Relaxed structures from a DFT study of Sc in place of Al paired with Sc in place of Al at the 180° domain wall on (21-30) in wurtzite AlN

They can include metastable forms and reference structures, such as a clean host or a free molecule. Learned potentials proposed many of the starting structures, and made any amorphous part.

The defect with the wall at one place (Al106N108Sc2), relaxed in r2SCAN+rVV10:
216
Lattice="9.9454 0 0 0 8.2116 0 -0.0002 2.931 27.5021" pbc="T T T"
N 2.642 0.241 0.392
N 7.611 0.243 0.391
Al 4.555 0.253 0.395
Al 9.525 0.254 0.399
N 0.154 1.981 0.732
Al 2.068 1.969 0.733
N 5.125 1.984 0.727
Al 7.039 1.971 0.731
N 2.638 5.528 1.414
Al 4.557 5.53 1.419
N 7.607 5.529 1.413
Al 9.525 5.529 1.426
N 0.167 7.278 1.723
Al 2.052 7.272 1.713
N 5.139 7.279 1.721
Al 7.024 7.274 1.714
N 2.651 2.591 2.4
Al 4.54 2.589 2.393
N 7.623 2.591 2.399
Al 9.512 2.589 2.396
N 0.165 4.339 2.739
Al 2.055 4.345 2.731
N 5.137 4.34 2.736
Al 7.026 4.346 2.731
N 2.645 7.868 3.407
Al 4.541 7.869 3.412
N 7.618 7.869 3.408
Al 9.514 7.87 3.413
N 0.16 1.414 3.747
Al 2.056 1.412 3.748
N 5.132 1.414 3.747
Al 7.029 1.413 3.748
N 2.647 4.932 4.421
Al 4.542 4.931 4.425
N 7.619 4.932 4.423
Al 9.514 4.931 4.426
N 0.159 6.689 4.756
Al 2.057 6.691 4.755
N 5.132 6.689 4.756
Al 7.03 6.691 4.756
N 2.646 2.001 5.436
Al 4.544 2 5.438
N 7.618 2.001 5.438
Al 9.516 2 5.438
N 0.16 3.758 5.77
Al 2.055 3.76 5.766
N 5.133 3.758 5.771
Al 7.027 3.76 5.768
N 2.646 7.276 6.445
Al 4.542 7.278 6.445
N 7.618 7.277 6.447
Al 9.515 7.278 6.445
N 0.159 0.822 6.784
Al 2.054 0.821 6.779
N 5.131 0.822 6.786
Al 7.027 0.821 6.781
Al 4.54 4.345 7.463
Al 9.512 4.345 7.461
N 2.651 4.351 7.453
N 7.622 4.351 7.457
N 0.163 6.099 7.793
Al 2.053 6.101 7.797
N 5.136 6.1 7.794
Al 7.025 6.102 7.8
N 2.653 1.412 8.469
Al 4.538 1.418 8.481
N 7.624 1.413 8.473
Al 9.509 1.417 8.478
N 0.149 3.161 8.775
Al 2.068 3.16 8.766
N 5.121 3.163 8.783
Al 7.04 3.161 8.775
N 2.64 6.708 9.461
Al 4.554 6.721 9.462
N 7.61 6.708 9.466
Al 9.524 6.719 9.46
N 0.153 8.447 9.798
Al 2.066 8.436 9.793
N 5.125 8.449 9.805
Al 7.038 8.438 9.799
Al 0.253 3.774 10.546
N 2.167 3.765 10.537
Al 5.226 3.775 10.556
N 7.138 3.765 10.55
Al 2.739 5.492 10.888
N 4.653 5.505 10.893
Al 7.711 5.492 10.895
N 9.626 5.502 10.887
Al 0.25 9.049 11.573
N 2.171 9.046 11.566
Al 5.224 9.049 11.583
N 7.142 9.047 11.574
Al 2.758 2.58 11.85
N 4.642 2.587 11.881
Al 7.725 2.582 11.87
N 9.609 2.586 11.862
Al 0.266 6.109 12.553
N 2.155 6.115 12.555
Al 5.239 6.111 12.56
N 7.129 6.112 12.565
Al 2.75 7.869 12.891
N 4.641 7.864 12.907
Al 7.724 7.867 12.897
N 9.615 7.861 12.893
Al 0.268 3.179 13.544
N 2.162 3.181 13.527
Al 5.237 3.18 13.573
N 7.128 3.178 13.564
Al 2.75 4.929 13.896
N 4.647 4.936 13.915
Al 7.72 4.93 13.913
N 9.617 4.927 13.902
Al 0.262 8.453 14.584
N 2.163 8.46 14.591
Al 5.235 8.454 14.6
N 7.129 8.452 14.594
Al 2.747 2.022 14.881
N 4.649 2.006 14.931
Al 7.721 2.003 14.909
N 9.61 2.004 14.874
Al 0.267 5.512 15.589
N 2.162 5.521 15.574
Al 5.234 5.519 15.609
N 7.127 5.515 15.605
Al 2.75 7.257 15.923
Al 7.721 7.27 15.936
N 9.609 7.256 15.909
N 4.65 7.281 15.956
N 2.115 2.684 16.502
Al 0.238 2.616 16.552
Al 5.267 2.601 16.617
N 7.156 2.603 16.607
Al 2.743 4.378 16.947
N 4.644 4.35 16.972
Al 7.723 4.361 16.971
N 9.617 4.369 16.975
N 2.119 7.711 17.619
Al 0.24 7.817 17.602
N 7.155 7.84 17.644
Al 5.266 7.845 17.652
N 9.622 9.585 17.829
Al 7.713 9.613 17.947
Sc 2.721 9.627 17.982
N 4.796 9.629 17.999
N 2.17 4.894 18.684
Al 5.231 4.932 18.67
N 7.12 4.938 18.663
Al 0.267 4.969 18.672
Al 2.746 6.655 19.024
N 4.644 6.693 19.017
Al 7.726 6.69 19.021
N 9.619 6.723 19.023
Sc 0.137 10.212 19.731
Al 5.295 10.21 19.714
N 7.239 10.206 19.708
N 2.193 10.242 19.844
N 4.681 3.76 20.046
Al 2.774 3.774 20.081
Al 7.7 3.812 20.053
N 9.569 3.936 20.08
N 2.169 7.27 20.724
Al 5.233 7.263 20.72
N 7.123 7.251 20.719
Al 0.263 7.239 20.751
Al 2.773 9.025 21.113
N 4.681 9.034 21.069
Al 7.701 8.997 21.11
N 9.567 8.92 21.214
Al 5.234 4.346 21.754
N 7.121 4.345 21.759
Al 0.27 4.367 21.774
N 2.169 4.36 21.765
Al 2.752 6.111 22.099
N 4.645 6.106 22.086
Al 7.726 6.099 22.093
N 9.62 6.098 22.125
Al 0.267 9.596 22.821
N 2.169 9.611 22.8
Al 5.233 9.621 22.778
N 7.122 9.621 22.785
Al 2.748 3.169 23.107
N 4.643 3.17 23.101
Al 7.725 3.167 23.099
N 9.626 3.16 23.102
Al 0.263 6.694 23.802
N 2.162 6.69 23.791
Al 5.238 6.689 23.779
N 7.134 6.689 23.782
Al 2.757 8.44 24.142
N 4.649 8.444 24.128
Al 7.726 8.443 24.13
N 9.619 8.44 24.172
Al 0.265 3.753 24.804
N 2.155 3.759 24.797
Al 5.24 3.754 24.797
N 7.131 3.759 24.791
Al 2.755 5.511 25.14
N 4.645 5.51 25.129
Al 7.727 5.512 25.137
N 9.616 5.505 25.141
Al 0.271 9.04 25.847
N 2.156 9.035 25.828
Al 5.242 9.04 25.823
N 7.125 9.035 25.819
Al 2.739 10.784 26.118
N 4.658 10.786 26.121
Al 7.711 10.783 26.116
N 9.63 10.786 26.129
Al 0.253 6.128 26.808
N 2.169 6.116 26.807
Al 5.227 6.13 26.799
N 7.14 6.118 26.803
Al 2.742 7.845 27.145
Al 7.713 7.848 27.142
N 4.654 7.858 27.145
N 9.626 7.854 27.158

The defect with the wall at one place (Al106N108Sc2), relaxed in r2SCAN+rVV10:
216
Lattice="9.9454 0 0 0 8.2116 0 -0.0002 2.931 27.5021" pbc="T T T"
N 2.645 0.248 0.343
N 7.617 0.244 0.356
Al 4.559 0.255 0.359
Al 9.529 0.257 0.356
N 0.157 1.986 0.695
Al 2.073 1.974 0.694
N 5.131 1.984 0.698
Al 7.045 1.972 0.702
N 2.641 5.528 1.373
Al 4.561 5.53 1.385
N 7.613 5.528 1.38
Al 9.532 5.53 1.383
N 0.17 7.279 1.674
Al 2.054 7.274 1.654
N 5.146 7.279 1.682
Al 7.029 7.273 1.678
N 2.656 2.597 2.36
Al 4.544 2.59 2.364
N 7.627 2.592 2.372
Al 9.517 2.592 2.361
N 0.171 4.343 2.704
Al 2.061 4.35 2.697
N 5.14 4.343 2.71
Al 7.032 4.348 2.704
N 2.653 7.874 3.329
Al 4.545 7.871 3.371
N 7.622 7.87 3.373
Al 9.514 7.874 3.36
N 0.164 1.412 3.71
Al 2.063 1.408 3.7
N 5.137 1.414 3.72
Al 7.033 1.413 3.722
N 2.645 4.943 4.399
Al 4.546 4.935 4.402
N 7.628 4.932 4.4
Al 9.523 4.933 4.394
N 0.157 6.703 4.701
Al 2.059 6.718 4.68
N 5.149 6.692 4.716
Al 7.038 6.693 4.723
N 2.651 2.004 5.376
Al 4.545 2.003 5.409
N 7.626 1.996 5.415
Al 9.519 1.991 5.402
N 0.157 3.742 5.736
Al 2.056 3.735 5.727
N 5.15 3.757 5.742
Al 7.038 3.756 5.747
N 2.704 7.394 6.287
Al 4.57 7.317 6.391
N 7.59 7.28 6.432
Al 9.499 7.288 6.388
N 0.157 0.832 6.777
Al 7.038 0.839 6.782
Al 2.063 0.863 6.75
N 5.148 0.851 6.782
N 2.703 4.166 7.422
Al 4.571 4.29 7.448
Al 9.498 4.328 7.42
N 7.59 4.342 7.456
N 0.133 6.071 7.657
Sc 2.189 6.102 7.77
N 5.032 6.107 7.794
Al 6.977 6.103 7.787
N 2.652 1.379 8.478
Al 4.545 1.412 8.48
N 7.627 1.409 8.484
Al 9.526 1.447 8.477
Al 2.059 3.133 8.829
N 0.156 3.208 8.817
N 5.151 3.164 8.838
Al 7.04 3.17 8.831
N 7.476 6.684 9.502
Sc 9.551 6.687 9.519
Al 4.559 6.701 9.554
N 2.65 6.729 9.672
Al 7.005 8.469 9.849
Al 2.086 8.497 9.899
N 5.117 8.474 9.857
N 0.207 8.603 9.882
N 2.654 3.733 10.526
Al 4.548 3.741 10.53
N 7.627 3.752 10.529
Al 9.528 3.724 10.554
Al 2.088 5.486 10.95
N 5.116 5.499 10.894
Al 7.005 5.501 10.885
N 0.211 5.418 10.999
N 7.622 9.033 11.545
Al 4.55 9.043 11.565
N 2.662 9.058 11.592
Al 9.521 9.056 11.578
N 0.164 2.581 11.927
Al 2.059 2.59 11.912
N 5.144 2.587 11.896
Al 7.038 2.583 11.893
N 2.661 6.098 12.627
Al 4.55 6.099 12.593
N 7.623 6.096 12.57
Al 9.524 6.08 12.62
N 0.164 7.854 12.911
Al 2.064 7.861 12.917
N 5.142 7.861 12.907
Al 7.036 7.859 12.901
N 2.654 3.175 13.599
Al 4.551 3.172 13.588
N 7.625 3.166 13.587
Al 9.521 3.174 13.606
N 5.143 4.924 13.938
Al 7.035 4.922 13.928
N 0.164 4.921 13.974
Al 2.058 4.923 13.957
Al 4.547 8.446 14.605
Al 9.521 8.445 14.61
N 2.657 8.453 14.608
N 7.63 8.45 14.594
N 0.171 1.987 14.947
Al 2.06 1.993 14.949
N 5.143 1.99 14.937
Al 7.032 1.991 14.941
N 2.662 5.516 15.639
Al 4.546 5.52 15.631
N 7.63 5.515 15.62
Al 9.513 5.522 15.651
N 0.155 7.267 15.935
Al 2.076 7.265 15.929
N 5.129 7.266 15.927
Al 7.047 7.264 15.919
N 2.646 2.6 16.614
Al 4.56 2.61 16.607
N 7.618 2.597 16.608
Al 9.533 2.61 16.613
Al 7.045 4.327 16.945
N 0.158 4.337 16.964
Al 2.073 4.328 16.956
N 5.134 4.337 16.951
Al 0.26 7.878 17.709
N 2.173 7.867 17.703
Al 5.233 7.876 17.702
N 7.146 7.864 17.696
Al 2.747 9.594 18.042
N 4.661 9.605 18.035
Al 7.718 9.593 18.039
N 9.631 9.606 18.041
Al 0.258 4.942 18.735
N 2.177 4.941 18.726
Al 5.231 4.941 18.726
N 7.15 4.939 18.718
Al 2.762 6.685 19.023
N 4.647 6.69 19.028
Al 7.733 6.684 19.021
N 9.618 6.69 19.032
Al 0.273 10.213 19.705
N 2.163 10.215 19.709
Al 5.246 10.211 19.702
N 7.135 10.214 19.707
Al 2.759 3.758 20.04
N 4.649 3.752 20.044
Al 7.731 3.757 20.038
N 9.62 3.751 20.049
Al 0.272 7.282 20.722
N 2.167 7.28 20.717
Al 5.245 7.281 20.72
N 7.14 7.28 20.715
Al 2.756 9.036 21.057
N 4.653 9.037 21.055
Al 7.729 9.036 21.056
N 9.625 9.037 21.056
Al 0.271 4.343 21.735
N 2.166 4.344 21.731
Al 5.244 4.343 21.733
N 7.138 4.344 21.73
Al 2.755 6.103 22.064
N 4.653 6.101 22.064
Al 7.727 6.103 22.064
N 9.625 6.101 22.065
Al 0.268 9.623 22.747
N 2.166 9.625 22.745
Al 5.241 9.623 22.745
N 7.139 9.624 22.746
Al 2.757 3.171 23.075
N 4.652 3.17 23.078
Al 7.73 3.171 23.076
N 9.624 3.17 23.08
Al 0.27 6.69 23.753
N 2.166 6.688 23.754
Al 5.242 6.689 23.753
N 7.139 6.688 23.755
Al 2.757 8.444 24.088
N 4.653 8.445 24.093
Al 7.73 8.444 24.089
N 9.626 8.446 24.094
Al 0.271 3.757 24.771
N 2.161 3.763 24.762
Al 5.245 3.756 24.77
N 7.134 3.762 24.765
Al 2.759 5.513 25.105
N 4.649 5.511 25.102
Al 7.732 5.514 25.108
N 9.621 5.511 25.102
Al 0.273 9.042 25.788
N 2.159 9.036 25.779
Al 5.247 9.04 25.788
N 7.132 9.035 25.78
Al 2.746 10.784 26.076
N 4.665 10.784 26.088
Al 7.714 10.784 26.082
N 9.633 10.786 26.088
Al 0.258 6.133 26.768
N 2.171 6.121 26.769
Al 5.232 6.131 26.771
N 7.146 6.119 26.775
Al 2.747 7.848 27.102
Al 7.716 7.849 27.107
N 4.66 7.859 27.111
N 9.629 7.861 27.11

The defect with the wall at one place (Al106N108Sc2), relaxed in r2SCAN+rVV10:
216
Lattice="9.9454 0 0 0 8.2116 0 -0.0002 2.931 27.5021" pbc="T T T"
N 2.64 0.241 0.373
N 7.612 0.241 0.374
Al 4.553 0.252 0.379
Al 9.525 0.252 0.379
N 0.152 1.981 0.711
Al 2.066 1.969 0.713
N 5.125 1.982 0.712
Al 7.038 1.97 0.715
N 2.636 5.528 1.392
Al 4.555 5.53 1.401
N 7.607 5.528 1.394
Al 9.527 5.53 1.401
N 0.166 7.277 1.704
Al 2.051 7.272 1.695
N 5.138 7.278 1.706
Al 7.023 7.272 1.697
N 2.65 2.591 2.378
Al 4.538 2.588 2.377
N 7.621 2.591 2.381
Al 9.51 2.589 2.373
N 0.163 4.339 2.717
Al 2.053 4.345 2.71
N 5.136 4.34 2.72
Al 7.026 4.345 2.713
N 2.644 7.867 3.389
Al 4.54 7.869 3.397
N 7.616 7.867 3.392
Al 9.512 7.868 3.393
N 0.158 1.413 3.723
Al 2.055 1.413 3.724
N 5.131 1.414 3.73
Al 7.027 1.412 3.729
N 2.645 4.931 4.402
Al 4.54 4.93 4.41
N 7.617 4.931 4.406
Al 9.512 4.929 4.406
N 0.158 6.686 4.735
Al 2.056 6.688 4.736
N 5.13 6.689 4.742
Al 7.028 6.69 4.74
N 2.646 2.003 5.409
Al 4.542 2.001 5.421
N 7.616 2.002 5.418
Al 9.513 2 5.41
Al 2.053 3.76 5.748
N 0.157 3.757 5.752
N 5.131 3.76 5.76
Al 7.026 3.76 5.755
N 2.643 7.272 6.427
Al 4.539 7.277 6.432
N 7.616 7.274 6.432
Al 9.513 7.274 6.424
N 0.157 0.82 6.748
Al 2.053 0.82 6.743
N 5.13 0.822 6.769
Al 7.023 0.82 6.759
N 7.62 4.349 7.447
Al 9.511 4.34 7.447
N 2.648 4.351 7.437
Al 4.538 4.347 7.453
N 0.162 6.094 7.774
Al 2.052 6.1 7.785
N 5.131 6.103 7.787
Al 7.02 6.102 7.787
N 2.658 1.411 8.42
N 7.617 1.416 8.447
Al 9.501 1.417 8.434
Al 4.54 1.419 8.465
Al 2.071 3.15 8.746
N 0.15 3.15 8.76
N 5.115 3.166 8.778
Al 7.035 3.161 8.767
Al 9.514 6.71 9.44
N 2.641 6.713 9.456
Al 4.559 6.73 9.461
N 7.599 6.705 9.458
N 0.136 8.443 9.738
Al 2.047 8.451 9.733
Al 7.049 8.444 9.781
N 5.133 8.46 9.803
Al 0.262 3.759 10.533
N 2.175 3.758 10.511
N 7.13 3.754 10.548
Al 5.222 3.774 10.556
N 9.614 5.473 10.848
Al 2.743 5.468 10.865
N 4.659 5.511 10.895
Al 7.71 5.479 10.88
Al 0.222 9.074 11.5
N 2.127 9.143 11.451
Al 5.264 9.071 11.577
N 7.172 9.065 11.555
Al 2.752 2.613 11.863
N 4.641 2.595 11.899
Al 7.731 2.599 11.887
N 9.615 2.609 11.897
N 2.114 5.953 12.54
Al 0.243 6.058 12.516
Al 5.271 6.091 12.569
N 7.152 6.085 12.566
N 9.615 7.819 12.747
Sc 2.726 7.866 12.896
N 4.795 7.87 12.925
Al 7.717 7.854 12.864
N 2.173 3.137 13.604
Al 0.272 3.212 13.596
Al 5.235 3.18 13.597
N 7.124 3.181 13.585
Al 2.747 4.896 13.945
N 4.646 4.939 13.938
Al 7.728 4.932 13.943
N 9.621 4.966 13.942
N 7.24 8.447 14.628
Sc 0.14 8.45 14.649
Al 5.297 8.452 14.639
N 2.195 8.484 14.762
Al 2.774 2.015 15
N 4.683 2.003 14.967
Al 7.702 2.053 14.973
N 9.572 2.175 14.999
N 2.171 5.512 15.644
Al 5.235 5.506 15.641
N 7.125 5.493 15.64
Al 0.265 5.48 15.671
Al 7.703 7.239 16.03
Al 2.774 7.268 16.032
N 4.682 7.276 15.99
N 9.569 7.162 16.133
Al 0.272 2.608 16.695
N 2.171 2.601 16.687
Al 5.236 2.588 16.676
N 7.123 2.586 16.68
N 4.647 4.348 17.007
Al 7.727 4.341 17.013
N 9.622 4.34 17.045
Al 2.754 4.353 17.02
Al 0.27 7.838 17.738
N 2.17 7.852 17.719
Al 5.236 7.863 17.697
N 7.123 7.863 17.704
Al 2.748 9.621 18.031
N 4.644 9.622 18.023
Al 7.726 9.619 18.023
N 9.627 9.611 18.023
Al 0.264 4.935 18.722
N 2.163 4.934 18.711
Al 5.239 4.931 18.701
N 7.135 4.932 18.702
N 4.649 6.686 19.047
Al 2.756 6.685 19.065
Al 7.725 6.688 19.053
N 9.619 6.683 19.089
Al 0.264 10.206 19.722
N 2.161 10.209 19.722
Al 5.239 10.208 19.715
N 7.137 10.208 19.715
Al 2.752 3.755 20.056
N 4.649 3.755 20.051
Al 7.724 3.755 20.053
N 9.621 3.751 20.062
N 2.164 7.277 20.749
Al 5.238 7.276 20.736
N 7.132 7.277 20.74
Al 0.267 7.276 20.759
Al 2.752 9.037 21.073
N 4.649 9.036 21.068
Al 7.724 9.035 21.07
N 9.621 9.036 21.076
N 2.162 4.343 21.746
Al 5.238 4.342 21.743
N 7.134 4.343 21.743
Al 0.264 4.341 21.75
Al 2.753 6.099 22.091
N 4.649 6.099 22.084
Al 7.724 6.1 22.087
N 9.62 6.096 22.097
Al 0.264 9.623 22.765
N 2.162 9.624 22.763
Al 5.237 9.622 22.76
N 7.134 9.623 22.761
Al 2.753 3.17 23.094
N 4.648 3.17 23.093
Al 7.725 3.17 23.092
N 9.62 3.169 23.099
Al 0.265 6.688 23.779
N 2.162 6.687 23.777
Al 5.238 6.688 23.772
N 7.133 6.687 23.775
Al 2.753 8.444 24.107
N 4.648 8.445 24.109
Al 7.725 8.444 24.106
N 9.621 8.445 24.112
Al 0.266 3.755 24.791
N 2.156 3.761 24.783
Al 5.239 3.755 24.787
N 7.129 3.761 24.782
Al 2.755 5.512 25.127
N 4.643 5.509 25.12
Al 7.726 5.512 25.126
N 9.615 5.509 25.124
Al 0.269 9.04 25.806
N 2.154 9.035 25.797
Al 5.241 9.04 25.804
N 7.126 9.035 25.796
Al 2.738 10.782 26.1
N 4.657 10.784 26.107
Al 7.71 10.782 26.1
N 9.629 10.784 26.109
Al 0.253 6.131 26.789
N 2.167 6.119 26.791
Al 5.226 6.131 26.787
N 7.139 6.119 26.791
Al 2.74 7.848 27.122
Al 7.711 7.848 27.122
N 4.653 7.86 27.127
N 9.625 7.859 27.127

The defect with the wall at one place (Al106N108Sc2), relaxed in r2SCAN+rVV10:
216
Lattice="9.9454 0 0 0 8.2116 0 -0.0002 2.931 27.5021" pbc="T T T"
N 2.64 0.241 0.374
N 7.612 0.241 0.374
Al 4.553 0.252 0.38
Al 9.525 0.252 0.379
N 0.153 1.982 0.71
Al 2.067 1.97 0.712
N 5.125 1.982 0.711
Al 7.038 1.97 0.714
N 2.636 5.529 1.393
Al 4.555 5.53 1.401
N 7.608 5.528 1.393
Al 9.527 5.53 1.4
N 0.166 7.277 1.703
Al 2.051 7.272 1.695
N 5.138 7.278 1.706
Al 7.023 7.272 1.696
N 2.65 2.592 2.377
Al 4.538 2.589 2.376
N 7.621 2.592 2.38
Al 9.51 2.59 2.372
N 0.163 4.34 2.717
Al 2.054 4.346 2.711
N 5.136 4.34 2.72
Al 7.026 4.346 2.713
N 2.644 7.868 3.389
Al 4.54 7.869 3.397
N 7.616 7.867 3.391
Al 9.512 7.869 3.393
N 0.158 1.414 3.72
Al 2.055 1.413 3.722
N 5.131 1.414 3.728
Al 7.026 1.413 3.727
N 2.645 4.932 4.404
Al 4.54 4.931 4.41
N 7.617 4.932 4.407
Al 9.512 4.931 4.406
N 0.158 6.688 4.735
Al 2.055 6.69 4.736
N 5.13 6.69 4.743
Al 7.028 6.691 4.74
N 2.646 2.005 5.405
Al 4.541 2.001 5.417
N 7.616 2.003 5.414
Al 9.512 2.001 5.405
N 0.158 3.756 5.752
Al 2.055 3.759 5.751
N 5.13 3.758 5.759
Al 7.027 3.759 5.756
N 2.643 7.277 6.428
Al 4.541 7.278 6.436
N 7.615 7.277 6.433
Al 9.514 7.276 6.425
N 0.157 0.825 6.744
Al 2.053 0.827 6.742
N 5.13 0.825 6.766
Al 7.022 0.825 6.757
N 2.642 4.345 7.442
Al 4.538 4.347 7.449
N 7.617 4.345 7.447
Al 9.514 4.344 7.44
N 0.157 6.1 7.773
Al 2.053 6.101 7.776
N 5.125 6.105 7.793
Al 7.021 6.101 7.78
N 2.655 1.42 8.418
N 7.615 1.419 8.443
Al 9.502 1.413 8.427
Al 4.542 1.412 8.461
N 0.161 3.157 8.786
Al 2.055 3.161 8.789
N 5.135 3.169 8.797
Al 7.021 3.168 8.797
N 2.647 6.7 9.476
Al 4.538 6.703 9.495
N 7.616 6.691 9.473
Al 9.499 6.693 9.464
N 0.13 8.44 9.73
Al 2.045 8.456 9.723
Al 7.048 8.445 9.771
N 5.126 8.451 9.796
N 2.657 3.777 10.442
Al 4.563 3.792 10.47
N 7.601 3.765 10.468
Al 9.512 3.772 10.452
N 0.139 5.494 10.765
Al 2.048 5.477 10.771
N 5.133 5.523 10.824
Al 7.047 5.501 10.804
N 2.119 9.147 11.44
Al 0.222 9.082 11.489
N 7.165 9.058 11.548
Al 5.262 9.073 11.568
Al 2.734 2.599 11.896
N 4.654 2.582 11.917
Al 7.71 2.576 11.922
N 9.62 2.595 11.922
Al 0.223 6.064 12.548
N 2.13 5.956 12.565
Al 5.263 6.096 12.612
N 7.171 6.086 12.59
N 9.613 7.822 12.739
Al 7.722 7.847 12.858
Sc 2.727 7.86 12.882
N 4.791 7.872 12.922
N 2.169 3.139 13.613
Al 0.273 3.21 13.594
Al 5.235 3.177 13.593
N 7.118 3.183 13.592
Al 2.751 4.897 13.947
N 4.644 4.931 13.946
Al 7.731 4.931 13.944
N 9.617 4.958 13.948
N 7.239 8.448 14.624
Sc 0.143 8.453 14.644
Al 5.296 8.454 14.638
N 2.198 8.481 14.755
Al 2.776 2.011 15.004
N 4.683 2.003 14.97
Al 7.703 2.05 14.978
N 9.572 2.175 15.003
N 2.171 5.509 15.648
Al 5.237 5.504 15.648
N 7.126 5.491 15.643
Al 0.267 5.479 15.675
Al 7.704 7.239 16.027
Al 2.774 7.266 16.029
N 4.684 7.274 15.989
N 9.572 7.163 16.128
Al 0.272 2.607 16.697
N 2.172 2.599 16.688
Al 5.236 2.587 16.678
N 7.124 2.585 16.683
N 4.647 4.346 17.01
Al 7.728 4.34 17.015
N 9.623 4.339 17.047
Al 2.754 4.351 17.022
Al 0.271 7.838 17.736
N 2.171 7.851 17.717
Al 5.237 7.862 17.697
N 7.124 7.862 17.703
Al 2.749 9.619 18.032
N 4.645 9.62 18.025
Al 7.726 9.618 18.024
N 9.628 9.61 18.025
Al 0.265 4.935 18.724
N 2.163 4.933 18.713
Al 5.24 4.93 18.703
N 7.136 4.932 18.704
N 4.65 6.686 19.047
Al 2.756 6.685 19.064
Al 7.726 6.688 19.053
N 9.62 6.683 19.088
Al 0.265 10.205 19.723
N 2.161 10.208 19.723
Al 5.239 10.207 19.716
N 7.137 10.207 19.716
N 9.621 3.75 20.063
Al 2.752 3.754 20.058
N 4.65 3.754 20.052
Al 7.725 3.755 20.055
N 2.164 7.277 20.749
Al 5.239 7.275 20.736
N 7.133 7.277 20.74
Al 0.268 7.276 20.759
Al 2.753 9.036 21.074
N 4.649 9.035 21.069
Al 7.724 9.035 21.071
N 9.621 9.035 21.076
N 2.162 4.343 21.747
Al 5.238 4.341 21.744
N 7.135 4.343 21.744
Al 0.265 4.34 21.751
Al 2.753 6.099 22.091
N 4.649 6.098 22.084
Al 7.724 6.1 22.087
N 9.62 6.096 22.097
Al 0.264 9.623 22.766
N 2.162 9.623 22.764
Al 5.237 9.622 22.761
N 7.135 9.623 22.761
Al 2.753 3.17 23.094
N 4.648 3.169 23.094
Al 7.725 3.17 23.093
N 9.62 3.169 23.099
Al 0.265 6.688 23.779
N 2.162 6.687 23.777
Al 5.238 6.688 23.772
N 7.134 6.687 23.774
Al 2.753 8.444 24.107
N 4.649 8.445 24.11
Al 7.726 8.444 24.106
N 9.621 8.445 24.113
Al 0.266 3.755 24.791
N 2.157 3.761 24.783
Al 5.239 3.755 24.788
N 7.129 3.761 24.782
Al 2.755 5.512 25.127
N 4.644 5.509 25.12
Al 7.727 5.512 25.126
N 9.615 5.509 25.124
Al 0.269 9.04 25.806
N 2.154 9.035 25.797
Al 5.242 9.04 25.805
N 7.126 9.035 25.796
Al 2.739 10.782 26.1
N 4.657 10.784 26.108
Al 7.71 10.782 26.1
N 9.629 10.784 26.109
Al 0.254 6.131 26.788
N 2.168 6.119 26.79
Al 5.226 6.131 26.787
N 7.14 6.119 26.79
Al 2.74 7.849 27.122
Al 7.712 7.848 27.122
N 4.653 7.86 27.127
N 9.625 7.859 27.128
